Relaxed structures from a DFT study of CF2 adsorbed on hydroxylated rutile SnO2(110), with 4.7 terminal OH and 4.7 bridging OH per nm²

They can include metastable forms and reference structures, such as a clean host or a free molecule. Learned potentials proposed many of the starting structures, and made any amorphous part.

A slab (CF2H24O108Sn48), relaxed in r2SCAN+rVV10 with the first 90 atoms held:
183
Lattice="11.7086 0 0 4.0184 10.9974 0 0 0 32" pbc="T T F"
H 0.828 0.143 5.003
H 3.453 1.976 5.006
H 6.062 3.806 5
H 8.692 5.643 5.003
H 11.317 7.475 5.007
H 13.927 9.304 5.001
O 2.922 1.295 5.444
O 5.537 3.125 5.444
O 8.164 4.962 5.444
O 10.786 6.794 5.445
O 13.402 8.622 5.445
O 4.319 10.459 5.444
H 6.565 1.755 5.693
H 9.187 3.588 5.692
H 11.807 5.422 5.694
H 2.718 7.256 5.695
H 5.341 9.089 5.694
H 7.963 10.921 5.693
O 7.095 1.01 6.107
O 9.716 2.843 6.107
O 12.337 4.676 6.109
O 3.249 6.51 6.108
O 5.871 8.343 6.108
O 8.492 10.176 6.108
O 9.669 0.12 7.24
O 12.29 1.953 7.241
O 3.202 3.786 7.242
O 5.824 5.619 7.24
O 8.445 7.452 7.241
O 11.066 9.284 7.242
Sn 2.659 1.777 7.392
Sn 5.279 3.61 7.392
Sn 7.901 5.443 7.391
Sn 10.522 7.275 7.392
Sn 13.143 9.109 7.392
Sn 4.056 10.942 7.392
Sn 8.5 1.793 7.465
Sn 11.122 3.626 7.466
Sn 2.034 5.459 7.466
Sn 4.655 7.292 7.465
Sn 7.277 9.125 7.465
Sn 9.898 10.958 7.466
O 4.719 1.633 7.638
O 7.339 3.466 7.635
O 9.961 5.299 7.638
O 12.582 7.132 7.638
O 3.494 8.965 7.635
O 6.116 10.798 7.637
O 7.262 0.776 8.745
O 9.883 2.609 8.745
O 12.504 4.442 8.746
O 3.417 6.274 8.745
O 6.038 8.107 8.745
O 8.659 9.94 8.746
O 11.658 0.071 9.449
O 2.571 1.904 9.449
O 5.192 3.738 9.449
O 7.813 5.571 9.449
O 10.434 7.403 9.45
O 13.056 9.236 9.45
Sn 1.314 0.911 10.747
O 5.114 1.058 10.712
Sn 3.936 2.744 10.747
O 7.735 2.891 10.712
Sn 6.556 4.577 10.747
O 10.356 4.724 10.713
Sn 9.178 6.41 10.747
O 12.977 6.557 10.713
Sn 11.799 8.243 10.747
O 3.89 8.39 10.713
Sn 14.42 10.076 10.748
O 6.511 10.223 10.714
Sn 7.173 0.904 10.802
Sn 9.794 2.737 10.802
Sn 12.415 4.57 10.802
Sn 3.328 6.403 10.802
Sn 5.949 8.236 10.802
Sn 8.57 10.069 10.803
O 9.226 0.759 10.857
O 11.847 2.592 10.857
O 2.76 4.425 10.857
O 5.381 6.258 10.858
O 8.002 8.091 10.858
O 10.623 9.924 10.857
O 2.657 1.782 12.054
O 5.278 3.615 12.054
O 7.899 5.448 12.054
O 10.52 7.28 12.055
O 13.141 9.114 12.055
O 4.054 10.947 12.054
O 7.119 0.981 12.836
O 9.75 2.817 12.84
O 12.373 4.637 12.843
O 3.282 6.472 12.845
O 8.509 10.14 12.845
O 5.902 8.305 12.851
O 9.641 0.17 14.025
O 11.037 9.334 14.031
Sn 5.839 0.01 14.128
Sn 11.693 0.022 14.093
Sn 2.614 1.855 14.115
Sn 8.472 1.851 14.124
O 12.268 2.001 14.061
Sn 5.233 3.685 14.145
O 3.186 3.832 14.083
Sn 7.847 5.521 14.104
O 5.793 5.658 14.07
Sn 10.473 7.352 14.091
O 8.416 7.5 14.052
Sn 13.093 9.187 14.093
O 4.673 1.702 14.199
O 7.288 3.531 14.201
Sn 11.087 3.684 14.153
O 9.904 5.367 14.18
Sn 13.709 5.516 14.153
O 12.531 7.204 14.178
Sn 4.62 7.349 14.157
O 3.443 9.035 14.178
Sn 7.238 9.178 14.163
O 6.062 10.867 14.2
O 7.21 0.858 15.41
O 9.818 2.68 15.441
O 12.434 4.536 15.431
O 3.365 6.359 15.442
O 8.602 10.043 15.449
O 5.987 8.184 15.458
O 11.584 0.133 16.146
O 10.389 7.498 16.136
O 12.999 9.333 16.141
O 2.549 1.947 16.188
O 7.772 5.636 16.165
O 5.181 3.772 16.267
O 10.289 4.786 17.223
O 12.913 6.647 17.236
O 3.839 8.448 17.232
O 5.095 1.131 17.348
O 7.701 2.918 17.33
O 6.469 10.277 17.3
Sn 1.247 0.935 17.419
Sn 7.138 0.955 17.426
Sn 9.169 6.485 17.413
Sn 11.773 8.303 17.426
Sn 14.379 10.106 17.438
Sn 3.835 2.796 17.539
Sn 9.761 2.804 17.5
Sn 6.573 4.643 17.493
Sn 12.336 4.668 17.489
Sn 3.263 6.481 17.499
Sn 5.898 8.298 17.522
Sn 8.521 10.147 17.505
O 11.817 2.635 17.599
O 2.661 4.51 17.56
O 7.982 8.146 17.648
O 10.613 9.973 17.609
O 9.187 0.794 17.68
O 5.348 6.291 17.668
O 2.502 1.682 18.842
O 8.008 5.496 18.794
O 10.561 7.265 18.78
O 13.161 9.082 18.791
O 4.048 10.886 18.79
H 11.093 6.509 19.189
H 13.693 8.322 19.2
H 4.586 10.142 19.203
H 3.025 1.012 19.331
O 6.028 3.788 19.292
H 8.486 4.777 19.273
C 4.75 3.473 19.441
O 12.048 5.144 19.433
O 2.997 7.048 19.429
O 9.612 3.308 19.456
O 5.595 8.772 19.46
O 8.466 10.59 19.485
O 6.849 1.016 19.582
H 6.022 0.485 19.756
H 6.627 1.937 19.826
H 11.468 4.476 19.831
H 2.602 6.335 19.946
H 5.029 8.098 19.866
H 9.42 2.558 20.03
F 4.039 4.507 20.015
H 8.129 9.859 20.017
F 4.661 2.457 20.39

A slab (CF2H24O108Sn48), relaxed in r2SCAN+rVV10 with the first 90 atoms held:
183
Lattice="11.7086 0 0 4.0184 10.9974 0 0 0 32" pbc="T T F"
H 0.828 0.143 5.003
H 3.453 1.976 5.006
H 6.062 3.806 5
H 8.692 5.643 5.003
H 11.317 7.475 5.007
H 13.927 9.304 5.001
O 2.922 1.295 5.444
O 5.537 3.125 5.444
O 8.164 4.962 5.444
O 10.786 6.794 5.445
O 13.402 8.622 5.445
O 4.319 10.459 5.444
H 6.565 1.755 5.693
H 9.187 3.588 5.692
H 11.807 5.422 5.694
H 2.718 7.256 5.695
H 5.341 9.089 5.694
H 7.963 10.921 5.693
O 7.095 1.01 6.107
O 9.716 2.843 6.107
O 12.337 4.676 6.109
O 3.249 6.51 6.108
O 5.871 8.343 6.108
O 8.492 10.176 6.108
O 9.669 0.12 7.24
O 12.29 1.953 7.241
O 3.202 3.786 7.242
O 5.824 5.619 7.24
O 8.445 7.452 7.241
O 11.066 9.284 7.242
Sn 2.659 1.777 7.392
Sn 5.279 3.61 7.392
Sn 7.901 5.443 7.391
Sn 10.522 7.275 7.392
Sn 13.143 9.109 7.392
Sn 4.056 10.942 7.392
Sn 8.5 1.793 7.465
Sn 11.122 3.626 7.466
Sn 2.034 5.459 7.466
Sn 4.655 7.292 7.465
Sn 7.277 9.125 7.465
Sn 9.898 10.958 7.466
O 4.719 1.633 7.638
O 7.339 3.466 7.635
O 9.961 5.299 7.638
O 12.582 7.132 7.638
O 3.494 8.965 7.635
O 6.116 10.798 7.637
O 7.262 0.776 8.745
O 9.883 2.609 8.745
O 12.504 4.442 8.746
O 3.417 6.274 8.745
O 6.038 8.107 8.745
O 8.659 9.94 8.746
O 11.658 0.071 9.449
O 2.571 1.904 9.449
O 5.192 3.738 9.449
O 7.813 5.571 9.449
O 10.434 7.403 9.45
O 13.056 9.236 9.45
Sn 1.314 0.911 10.747
O 5.114 1.058 10.712
Sn 3.936 2.744 10.747
O 7.735 2.891 10.712
Sn 6.556 4.577 10.747
O 10.356 4.724 10.713
Sn 9.178 6.41 10.747
O 12.977 6.557 10.713
Sn 11.799 8.243 10.747
O 3.89 8.39 10.713
Sn 14.42 10.076 10.748
O 6.511 10.223 10.714
Sn 7.173 0.904 10.802
Sn 9.794 2.737 10.802
Sn 12.415 4.57 10.802
Sn 3.328 6.403 10.802
Sn 5.949 8.236 10.802
Sn 8.57 10.069 10.803
O 9.226 0.759 10.857
O 11.847 2.592 10.857
O 2.76 4.425 10.857
O 5.381 6.258 10.858
O 8.002 8.091 10.858
O 10.623 9.924 10.857
O 2.657 1.782 12.054
O 5.278 3.615 12.054
O 7.899 5.448 12.054
O 10.52 7.28 12.055
O 13.141 9.114 12.055
O 4.054 10.947 12.054
O 12.368 4.636 12.845
O 3.281 6.47 12.846
O 5.9 8.303 12.844
O 8.532 10.141 12.848
O 7.129 0.973 12.859
O 9.741 2.797 12.851
Sn 11.696 0.017 14.096
O 9.641 0.163 14.058
Sn 2.61 1.85 14.097
O 12.264 1.997 14.056
Sn 5.232 3.682 14.103
O 3.179 3.828 14.055
Sn 7.851 5.516 14.098
O 5.798 5.66 14.053
Sn 10.472 7.348 14.096
O 8.417 7.498 14.052
Sn 7.243 9.18 14.141
Sn 13.094 9.181 14.101
O 11.04 9.33 14.055
Sn 5.855 0.017 14.167
O 4.669 1.698 14.194
Sn 8.462 1.84 14.178
O 7.288 3.53 14.195
Sn 11.082 3.677 14.151
O 9.907 5.363 14.172
Sn 13.709 5.51 14.152
O 12.532 7.196 14.181
Sn 4.622 7.343 14.153
O 3.444 9.028 14.181
O 6.066 10.863 14.173
O 12.451 4.516 15.442
O 3.368 6.348 15.449
O 5.985 8.194 15.443
O 8.589 10.047 15.446
O 7.188 0.875 15.501
O 9.813 2.704 15.458
O 11.634 0.119 16.146
O 10.39 7.453 16.143
O 2.549 1.947 16.158
O 5.165 3.777 16.167
O 7.773 5.62 16.156
O 13.011 9.301 16.153
O 10.307 4.785 17.235
O 12.936 6.615 17.253
O 3.846 8.444 17.27
O 6.467 10.285 17.276
Sn 1.281 0.956 17.428
O 5.077 1.123 17.441
Sn 3.897 2.794 17.439
O 7.676 2.94 17.409
Sn 6.529 4.629 17.441
Sn 9.152 6.452 17.43
Sn 11.769 8.273 17.424
Sn 14.4 10.115 17.427
Sn 9.758 2.814 17.519
Sn 12.364 4.643 17.498
Sn 3.283 6.466 17.509
Sn 5.901 8.303 17.499
Sn 8.516 10.122 17.49
O 9.259 0.808 17.6
Sn 7.156 0.93 17.593
O 11.837 2.631 17.624
O 2.725 4.461 17.629
O 5.363 6.305 17.631
O 7.974 8.119 17.63
O 10.567 9.91 17.596
O 2.662 1.76 18.806
O 5.203 3.722 18.791
O 7.931 5.423 18.802
O 10.556 7.228 18.786
O 13.164 9.083 18.779
O 4.094 10.904 18.791
H 3.168 1.03 19.242
H 8.465 4.694 19.229
H 11.088 6.48 19.198
H 13.685 8.35 19.217
H 4.625 10.167 19.211
H 5.644 3.146 19.449
O 12.094 5.113 19.443
O 9.631 3.379 19.46
O 3.028 6.944 19.454
O 5.679 8.784 19.454
O 8.221 10.486 19.48
H 11.501 4.453 19.838
C 7.162 0.873 19.868
H 2.505 6.263 19.901
H 5.168 8.102 19.913
H 7.643 9.805 19.86
H 9.312 2.67 20.032
H 9.631 10.736 20.14
F 8.453 0.889 20.323
F 6.677 2.182 20.329
O 10.547 10.923 20.516

A slab (H24O108Sn48), relaxed in r2SCAN+rVV10 with the first 90 atoms held:
180
Lattice="11.7086 0 0 4.0184 10.9974 0 0 0 32" pbc="T T F"
H 0.828 0.143 5.003
H 3.453 1.976 5.006
H 6.062 3.806 5
H 8.692 5.643 5.003
H 11.317 7.475 5.007
H 13.927 9.304 5.001
O 2.922 1.295 5.444
O 5.537 3.125 5.444
O 8.164 4.962 5.444
O 10.786 6.794 5.445
O 13.402 8.622 5.445
O 4.319 10.459 5.444
H 6.565 1.755 5.693
H 9.187 3.588 5.692
H 11.807 5.422 5.694
H 2.718 7.256 5.695
H 5.341 9.089 5.694
H 7.963 10.921 5.693
O 7.095 1.01 6.107
O 9.716 2.843 6.107
O 12.337 4.676 6.109
O 3.249 6.51 6.108
O 5.871 8.343 6.108
O 8.492 10.176 6.108
O 9.669 0.12 7.24
O 12.29 1.953 7.241
O 3.202 3.786 7.242
O 5.824 5.619 7.24
O 8.445 7.452 7.241
O 11.066 9.284 7.242
Sn 2.659 1.777 7.392
Sn 5.279 3.61 7.392
Sn 7.901 5.443 7.391
Sn 10.522 7.275 7.392
Sn 13.143 9.109 7.392
Sn 4.056 10.942 7.392
Sn 8.5 1.793 7.465
Sn 11.122 3.626 7.466
Sn 2.034 5.459 7.466
Sn 4.655 7.292 7.465
Sn 7.277 9.125 7.465
Sn 9.898 10.958 7.466
O 4.719 1.633 7.638
O 7.339 3.466 7.635
O 9.961 5.299 7.638
O 12.582 7.132 7.638
O 3.494 8.965 7.635
O 6.116 10.798 7.637
O 7.262 0.776 8.745
O 9.883 2.609 8.745
O 12.504 4.442 8.746
O 3.417 6.274 8.745
O 6.038 8.107 8.745
O 8.659 9.94 8.746
O 11.658 0.071 9.449
O 2.571 1.904 9.449
O 5.192 3.738 9.449
O 7.813 5.571 9.449
O 10.434 7.403 9.45
O 13.056 9.236 9.45
Sn 1.314 0.911 10.747
O 5.114 1.058 10.712
Sn 3.936 2.744 10.747
O 7.735 2.891 10.712
Sn 6.556 4.577 10.747
O 10.356 4.724 10.713
Sn 9.178 6.41 10.747
O 12.977 6.557 10.713
Sn 11.799 8.243 10.747
O 3.89 8.39 10.713
Sn 14.42 10.076 10.748
O 6.511 10.223 10.714
Sn 7.173 0.904 10.802
Sn 9.794 2.737 10.802
Sn 12.415 4.57 10.802
Sn 3.328 6.403 10.802
Sn 5.949 8.236 10.802
Sn 8.57 10.069 10.803
O 9.226 0.759 10.857
O 11.847 2.592 10.857
O 2.76 4.425 10.857
O 5.381 6.258 10.858
O 8.002 8.091 10.858
O 10.623 9.924 10.857
O 2.657 1.782 12.054
O 5.278 3.615 12.054
O 7.899 5.448 12.054
O 10.52 7.28 12.055
O 13.141 9.114 12.055
O 4.054 10.947 12.054
O 7.126 0.972 12.838
O 9.757 2.812 12.845
O 12.361 4.645 12.849
O 3.276 6.48 12.848
O 5.895 8.312 12.849
O 8.515 10.131 12.844
O 9.645 0.165 14.038
O 3.173 3.832 14.034
O 5.798 5.668 14.031
O 11.038 9.329 14.042
Sn 5.84 0.01 14.132
Sn 11.698 0.019 14.102
Sn 8.475 1.849 14.129
Sn 2.613 1.856 14.109
O 12.267 1.998 14.057
Sn 5.229 3.688 14.099
Sn 7.845 5.512 14.114
Sn 10.469 7.349 14.101
O 8.414 7.49 14.057
Sn 13.093 9.184 14.101
O 4.671 1.693 14.171
O 7.293 3.525 14.176
Sn 11.09 3.68 14.162
O 9.905 5.362 14.201
Sn 13.71 5.512 14.153
O 12.528 7.199 14.196
Sn 4.621 7.344 14.159
O 3.443 9.032 14.195
Sn 7.238 9.173 14.154
O 6.067 10.865 14.202
O 7.222 0.845 15.416
O 8.614 10.007 15.442
O 9.825 2.674 15.454
O 12.451 4.522 15.452
O 3.364 6.352 15.452
O 5.985 8.191 15.46
O 5.152 3.81 16.13
O 11.603 0.151 16.163
O 2.552 1.984 16.171
O 7.74 5.609 16.182
O 10.375 7.483 16.158
O 12.999 9.326 16.159
O 5.077 1.102 17.232
O 7.698 2.923 17.324
O 10.3 4.781 17.258
O 12.927 6.625 17.262
O 3.836 8.455 17.265
O 6.476 10.289 17.298
Sn 1.295 0.97 17.429
Sn 7.123 0.967 17.437
Sn 9.132 6.448 17.429
Sn 11.769 8.287 17.436
Sn 14.389 10.122 17.445
Sn 3.938 2.82 17.474
Sn 9.755 2.804 17.512
Sn 6.485 4.597 17.503
Sn 12.365 4.648 17.509
Sn 3.282 6.472 17.513
Sn 5.897 8.31 17.52
Sn 8.529 10.135 17.492
O 11.826 2.633 17.645
O 9.176 0.791 17.718
O 2.719 4.478 17.656
O 5.352 6.316 17.666
O 7.98 8.138 17.672
O 10.617 9.977 17.669
O 2.679 1.753 18.803
O 5.332 3.515 18.766
O 7.932 5.417 18.814
O 10.543 7.242 18.788
O 13.172 9.069 18.8
O 4.089 10.918 18.793
H 3.201 1.027 19.232
H 8.457 4.692 19.247
H 11.075 6.494 19.199
H 13.703 8.318 19.207
H 4.618 10.17 19.207
H 6.106 2.284 19.352
O 6.626 1.397 19.502
O 9.576 3.307 19.469
O 12.079 5.123 19.455
O 3.013 6.969 19.46
O 5.621 8.792 19.465
O 8.389 10.67 19.458
H 5.939 0.738 19.759
H 11.509 4.452 19.861
H 2.503 6.281 19.91
H 5.075 8.114 19.889
H 9.23 2.584 20.004
H 7.98 9.977 19.992
